Relaxed structures from a DFT study of the asymmetric 50.1° grain boundary (2 -3 0)/(-2 8 -7) (Σ39) in CsCl-type RhAl

They can include metastable forms and reference structures, such as a clean host or a free molecule. Learned potentials proposed many of the starting structures, and made any amorphous part.

A form of the boundary (113 Al and 113 Rh atoms), relaxed in r2SCAN:
226
Lattice="8.9356 0 0.0069 -2.9785 10.7393 0.0071 -3.439 0.5203 32.076" pbc="T T T"
Rh 0 0 0
Rh 2.979 0 0.004
Al -1.488 8.669 0.412
Al 1.489 8.67 0.413
Al 4.464 8.668 0.41
Rh 0.003 6.605 0.827
Rh 2.979 6.602 0.826
Rh 5.956 6.601 0.83
Al 1.492 4.54 1.244
Al 4.47 4.54 1.244
Al 7.449 4.543 1.241
Rh 0 2.479 1.637
Rh 2.979 2.477 1.649
Rh 5.955 2.479 1.638
Al 1.484 0.41 2.071
Al 4.468 0.41 2.073
Al 7.441 0.406 2.064
Rh -0.001 9.083 2.466
Rh 2.974 9.074 2.461
Rh 5.954 9.073 2.453
Al -1.478 7.011 2.904
Al 1.496 7.009 2.913
Al 4.464 7.005 2.913
Rh 0.008 4.948 3.29
Rh 2.988 4.934 3.302
Rh 5.966 4.943 3.3
Al 1.475 2.876 3.736
Al 4.493 2.879 3.739
Al 7.438 2.87 3.716
Rh -0.019 0.806 4.097
Rh 2.973 0.822 4.111
Rh 5.957 0.817 4.104
Al -1.522 9.484 4.526
Al 1.496 9.478 4.541
Al 4.453 9.467 4.517
Rh 0.01 7.437 4.932
Rh 5.973 7.415 4.922
Rh 2.984 7.396 4.954
Al -1.45 5.334 5.386
Al 1.513 5.367 5.4
Al 4.492 5.355 5.418
Rh -0.021 3.248 5.719
Rh 2.998 3.282 5.755
Rh 5.969 3.263 5.769
Al 1.433 1.212 6.232
Al 4.45 1.224 6.226
Al 7.425 1.198 6.31
Rh -3.031 9.845 6.537
Rh 2.946 9.807 6.516
Rh -0.052 9.865 6.537
Al -1.468 7.832 7.109
Al 4.535 7.822 7.09
Al 1.481 7.791 7.22
Rh 6.067 5.788 7.346
Rh 0.029 5.787 7.35
Rh 3.067 5.81 7.494
Al 1.466 3.61 7.645
Al 4.515 3.617 7.87
Rh 5.912 1.494 8.252
Rh -0.083 1.613 8.349
Rh 2.899 1.636 8.309
Al 1.417 10.303 8.417
Al -1.656 10.281 8.469
Al 6.943 3.56 9.037
Rh 0.29 4.232 9.577
Al -1.248 6.227 9.558
Al 2.735 4.771 9.684
Rh 5.142 5.45 9.722
Rh 1.294 6.913 9.818
Al 3.722 7.555 9.908
Rh -2.694 8.321 9.935
Al 4.752 10.499 10.009
Al -0.15 8.907 10.326
Rh 2.354 9.656 10.486
Rh 1.308 0.303 10.725
Al 3.815 1.02 10.671
Rh 6.269 1.641 11.017
Al -0.226 2.296 10.994
Rh 2.276 2.967 11.29
Al 4.749 3.647 11.336
Rh -1.755 4.416 11.549
Al 0.792 5.134 11.726
Rh 3.265 5.782 11.88
Al 5.751 6.516 11.87
Rh -0.718 7.152 12.039
Al 1.796 7.848 12.143
Rh 4.293 8.543 12.304
Al -2.219 9.234 12.352
Rh 0.292 9.925 12.619
Al 2.795 10.622 12.731
Rh -0.691 0.553 12.892
Al 1.774 1.229 13.039
Rh 4.249 1.917 13.185
Al 6.733 2.612 13.276
Rh 0.263 3.308 13.447
Al 2.759 3.967 13.563
Rh 5.239 4.683 13.737
Al -1.221 5.365 13.838
Rh 1.276 6.07 14.009
Al 3.778 6.777 14.116
Rh -2.677 7.442 14.238
Al -0.211 8.129 14.357
Rh 2.274 8.819 14.516
Al 4.759 9.501 14.628
Rh -1.699 10.177 14.801
Al 0.782 10.881 14.944
Rh 6.238 0.825 15.092
Al -0.222 1.506 15.202
Rh 2.254 2.203 15.372
Al 4.742 2.892 15.49
Rh -1.717 3.568 15.642
Al 0.765 4.257 15.757
Rh 3.253 4.956 15.91
Al -3.196 5.644 16.039
Rh -0.71 6.332 16.168
Al 1.778 7.031 16.321
Rh 4.259 7.719 16.436
Al -2.199 8.395 16.588
Rh 0.289 9.085 16.706
Al 2.765 9.782 16.876
Rh -3.695 10.463 16.986
Al 1.761 0.406 17.134
Rh 4.242 1.111 17.278
Al -2.216 1.786 17.45
Rh 0.268 2.469 17.562
Al 2.753 3.158 17.721
Rh 5.22 3.846 17.84
Al -1.235 4.511 17.963
Rh 1.267 5.217 18.069
Al 3.764 5.923 18.241
Rh -2.696 6.604 18.341
Al -0.217 7.321 18.516
Rh 2.28 7.98 18.631
Al -4.19 8.676 18.802
Rh -1.706 9.371 18.893
Al 0.768 10.059 19.039
Rh 3.234 10.734 19.186
Al -0.252 0.666 19.347
Rh 2.251 1.362 19.459
Al 4.761 2.053 19.726
Rh -1.75 2.745 19.774
Al 0.747 3.44 19.935
Rh 3.261 4.136 20.04
Al -3.209 4.772 20.208
Rh -0.722 5.506 20.198
Al 1.751 6.153 20.352
Rh 4.298 6.872 20.529
Al -2.206 7.64 20.742
Rh 0.267 8.32 20.788
Al 2.769 8.991 21.084
Rh -3.727 9.646 21.061
Al -1.272 10.267 21.408
Rh 1.234 10.984 21.353
Rh 0.189 1.632 21.592
Al 2.693 2.38 21.752
Al -2.209 0.789 22.069
Rh 5.236 2.967 22.143
Al -1.179 3.733 22.17
Rh 1.249 4.375 22.26
Rh -2.599 5.837 22.356
Al -0.192 6.517 22.394
Al 3.791 5.061 22.52
Rh 2.253 7.056 22.501
Al -4.4 7.728 23.041
Al 4.199 1.006 23.609
Al 1.126 0.985 23.661
Rh 2.626 9.674 23.729
Rh -0.356 9.652 23.769
Rh -3.369 9.794 23.826
Al -1.972 7.671 24.208
Al 1.077 7.677 24.433
Rh -0.524 5.478 24.585
Rh -3.525 5.499 24.732
Rh 2.514 5.5 24.728
Al 1.062 3.496 24.858
Al -1.992 3.465 24.989
Al 4.011 3.455 24.969
Rh 2.595 1.422 25.541
Rh 5.574 1.442 25.541
Rh -0.403 1.481 25.562
Al -4.882 10.089 25.769
Al 1.11 10.075 25.846
Al -1.907 10.064 25.852
Rh -3.427 8.024 26.31
Rh -0.455 8.006 26.323
Rh 2.564 8.039 26.36
Al -1.95 5.933 26.66
Al 1.03 5.92 26.678
Al 3.993 5.954 26.693
Rh -0.441 3.891 27.125
Rh 2.533 3.851 27.146
Rh -3.43 3.873 27.156
Al 1.047 1.81 27.537
Al -1.91 1.821 27.562
Al 4.065 1.804 27.552
Rh -3.414 10.471 27.975
Rh -0.43 10.466 27.967
Rh 2.562 10.481 27.981
Al -1.95 8.409 28.339
Al 1.068 8.412 28.342
Al -4.895 8.417 28.362
Rh -3.424 6.344 28.778
Rh 2.535 6.34 28.788
Rh -0.445 6.354 28.776
Al -1.921 4.283 29.165
Al 1.047 4.279 29.165
Al 4.021 4.277 29.174
Rh -3.411 2.215 29.625
Rh -0.431 2.213 29.617
Rh 2.544 2.205 29.613
Al -4.898 10.881 30.014
Al -1.925 10.878 30.005
Al 1.059 10.878 30.007
Rh -3.412 8.809 30.44
Rh -0.436 8.811 30.43
Rh 2.543 8.809 30.441
Al -4.906 6.745 30.837
Al -1.927 6.747 30.834
Al 1.05 6.747 30.834
Rh -3.413 4.686 31.248
Rh -0.436 4.686 31.252
Rh 2.54 4.683 31.252
Al -1.921 2.619 31.668
Al 1.053 2.617 31.665
Al 4.03 2.619 31.666
Rh 2.542 0.548 32.067

A form of the boundary (118 Al and 118 Rh atoms), relaxed in r2SCAN:
236
Lattice="8.9356 0 -0.0024 -2.9785 10.7393 0.0124 -2.4264 4.7844 33.4379" pbc="T T T"
Rh 1.491 3.303 0.42
Rh 4.47 3.302 0.418
Rh 7.451 3.304 0.413
Al 0.003 1.237 0.833
Al 2.981 1.238 0.834
Al 5.961 1.24 0.831
Rh -1.491 9.911 1.236
Rh 1.488 9.913 1.227
Rh 4.467 9.909 1.226
Al 2.974 7.841 1.647
Al -0.001 7.845 1.653
Al 5.95 7.843 1.652
Rh 4.465 5.772 2.046
Rh -1.49 5.779 2.055
Rh 1.487 5.774 2.054
Al 0.007 3.709 2.504
Al 2.977 3.707 2.506
Al 5.969 3.712 2.495
Rh 1.499 1.636 2.89
Rh 4.477 1.65 2.887
Rh 7.455 1.648 2.874
Al 0.023 10.316 3.314
Al 2.97 10.308 3.295
Al 5.943 10.311 3.315
Rh 1.489 8.248 3.69
Rh 4.45 8.233 3.693
Rh -1.497 8.254 3.695
Al 0.011 6.174 4.132
Al 2.968 6.166 4.118
Al 5.926 6.181 4.124
Rh 4.484 4.126 4.526
Rh 7.456 4.134 4.525
Rh 1.496 4.101 4.55
Al 5.994 2.034 4.971
Al 0.024 2.07 4.983
Al 3.001 2.06 5.004
Rh -1.472 10.72 5.33
Rh 1.496 10.711 5.336
Rh 4.447 10.685 5.294
Al 5.911 8.65 5.818
Al -0.03 8.657 5.788
Al 2.962 8.653 5.858
Rh 1.481 6.499 6.142
Rh -1.531 6.56 6.128
Rh 4.396 6.545 6.188
Al 3.044 4.5 6.708
Al 5.989 4.524 6.715
Al -0.011 4.483 6.826
Rh 4.578 2.488 6.939
Rh 7.474 2.47 6.936
Rh 1.571 2.497 7.089
Al -3.005 11.052 7.212
Al 0.045 11.074 7.428
Rh 1.434 8.96 7.769
Rh 4.388 9.033 7.922
Rh -1.561 9.087 7.904
Al -0.061 7.015 8.018
Al 5.851 6.987 8.063
Al 2.458 10.968 8.639
Al 2.978 7.006 8.688
Al 6.185 2.886 9.142
Rh 4.745 11.614 9.155
Al 1.238 1.403 9.267
Rh 3.642 2.088 9.306
Rh -0.212 3.543 9.403
Rh 4.714 4.983 9.421
Al 2.217 4.184 9.505
Al -1.643 5.549 9.897
Rh 0.854 6.267 10.067
Rh 5.769 7.678 10.313
Al -0.697 8.369 10.29
Rh 1.805 8.971 10.538
Al 4.222 9.639 10.559
Rh -2.204 10.34 10.866
Al 0.289 10.985 10.893
Rh 2.704 11.791 11.124
Al -0.708 1.768 11.305
Al 4.25 3.159 11.442
Rh 1.767 2.404 11.46
Rh 6.709 3.794 11.609
Al 0.295 4.471 11.727
Rh 2.788 5.158 11.909
Al 5.195 5.872 11.902
Rh -1.21 6.549 12.205
Al 1.314 7.245 12.293
Rh 3.772 7.932 12.5
Al -2.704 8.596 12.616
Rh -0.217 9.277 12.754
Al 2.261 9.969 12.821
Rh 4.726 10.684 13.024
Al -1.712 11.332 13.135
Rh 0.765 12.048 13.309
Al 6.218 1.997 13.41
Rh -0.223 2.701 13.592
Al 2.283 3.406 13.69
Rh 4.767 4.07 13.82
Al -1.71 4.761 13.939
Rh 0.772 5.445 14.103
Al 3.263 6.13 14.207
Rh 5.744 6.806 14.392
Al -0.716 7.505 14.519
Rh 1.756 8.191 14.671
Al 4.239 8.874 14.773
Rh -2.214 9.571 14.948
Al 0.272 10.259 15.057
Rh 2.748 10.939 15.21
Al -3.705 11.632 15.337
Rh -1.221 12.327 15.49
Al 4.246 2.275 15.606
Rh 6.729 2.963 15.755
Al 0.278 3.66 15.902
Rh 2.763 4.341 16.025
Al 5.241 5.023 16.157
Rh -1.211 5.716 16.306
Al 1.266 6.403 16.436
Rh 3.748 7.087 16.57
Al -2.707 7.78 16.716
Rh -0.227 8.473 16.862
Al 2.255 9.156 16.996
Rh 4.733 9.844 17.126
Al -1.719 10.537 17.276
Rh 0.759 11.219 17.407
Al 3.243 11.9 17.53
Rh -3.208 12.597 17.677
Al -0.724 13.285 17.826
Rh 4.742 3.233 17.942
Al 7.227 3.928 18.095
Rh 0.774 4.621 18.222
Al 3.25 5.301 18.375
Rh 5.736 5.988 18.484
Al -0.718 6.686 18.659
Rh 1.765 7.369 18.761
Al 4.237 8.054 18.913
Rh -2.223 8.754 19.04
Al 0.259 9.43 19.225
Rh 2.75 10.115 19.329
Al 5.232 10.799 19.493
Rh -1.245 11.489 19.612
Al 1.239 12.154 19.742
Rh 3.745 12.858 19.84
Al -2.696 13.563 20.022
Rh 2.757 3.512 20.123
Al 5.234 4.227 20.297
Rh -1.205 4.876 20.408
Al 1.261 5.591 20.611
Rh 3.739 6.283 20.678
Al 6.225 6.964 20.816
Rh -0.25 7.628 20.932
Al 2.208 8.315 21.139
Rh 4.732 9.011 21.227
Al -1.673 9.688 21.53
Rh 0.733 10.402 21.523
Al 3.226 11.089 21.705
Rh -3.188 11.766 21.823
Al -0.729 12.401 21.99
Rh 1.755 13.156 21.972
Al 4.23 13.792 22.127
Rh 0.818 3.768 22.308
Al 3.232 4.575 22.539
Rh 5.725 5.22 22.566
Al -0.701 5.921 22.873
Rh 1.717 6.589 22.894
Al 4.219 7.191 23.142
Rh -2.247 7.882 23.119
Rh 2.668 9.293 23.365
Al 5.164 10.01 23.535
Al 1.304 11.376 23.927
Rh -1.192 10.576 24.011
Rh 3.733 12.016 24.029
Rh -0.12 13.472 24.127
Al 2.284 14.157 24.165
Rh -1.223 3.946 24.277
Al -2.663 12.674 24.29
Al 0.543 8.554 24.745
Al 1.064 4.592 24.793
Al 3.582 8.545 25.414
Al -2.329 8.573 25.369
Rh -0.866 6.527 25.51
Rh 5.082 6.472 25.528
Rh 2.087 6.6 25.663
Al 3.477 4.486 26.004
Al 6.526 4.508 26.22
Rh 1.951 13.063 26.343
Rh -3.952 13.089 26.496
Rh -1.056 13.072 26.493
Al 3.532 11.077 26.606
Al -2.467 11.036 26.717
Al 0.478 11.06 26.724
Rh -0.875 9.015 27.244
Rh 5.052 9 27.304
Rh 2.04 9.061 27.29
Al -2.389 6.91 27.614
Al 0.56 6.907 27.574
Al 3.551 6.903 27.644
Rh 2.026 4.849 28.096
Rh 4.993 4.84 28.102
Rh -0.926 4.875 28.138
Al 0.521 13.5 28.428
Al 3.498 13.49 28.449
Al -2.473 13.526 28.461
Rh -3.934 11.425 28.907
Rh -0.962 11.434 28.907
Rh 2.025 11.459 28.882
Al -2.405 9.379 29.308
Al 0.554 9.394 29.314
Al 3.51 9.386 29.3
Rh -0.929 7.327 29.739
Rh 2.033 7.312 29.742
Rh 5.019 7.306 29.737
Al -2.421 5.249 30.117
Al 3.498 5.243 30.118
Al 0.552 5.252 30.138
Rh -0.955 13.91 30.545
Rh 2.022 13.924 30.542
Rh -3.933 13.912 30.558
Al -2.447 11.848 30.937
Al 0.545 11.853 30.927
Al 3.515 11.851 30.928
Rh -0.944 9.788 31.386
Rh 2.035 9.786 31.378
Rh 5.011 9.78 31.377
Al -2.429 7.716 31.78
Al 0.547 7.718 31.785
Al 3.523 7.714 31.78
Rh 2.034 5.647 32.205
Rh 5.012 5.649 32.197
Rh -0.946 5.651 32.206
Al -2.44 14.32 32.601
Al 0.54 14.322 32.598
Al 3.518 14.323 32.599
Rh -3.929 12.256 33.02
Rh -0.948 12.258 33.014
Rh 2.03 12.257 33.012
Al -2.429 10.155 33.44
Al 0.552 10.154 33.438
Al 3.524 10.189 33.43
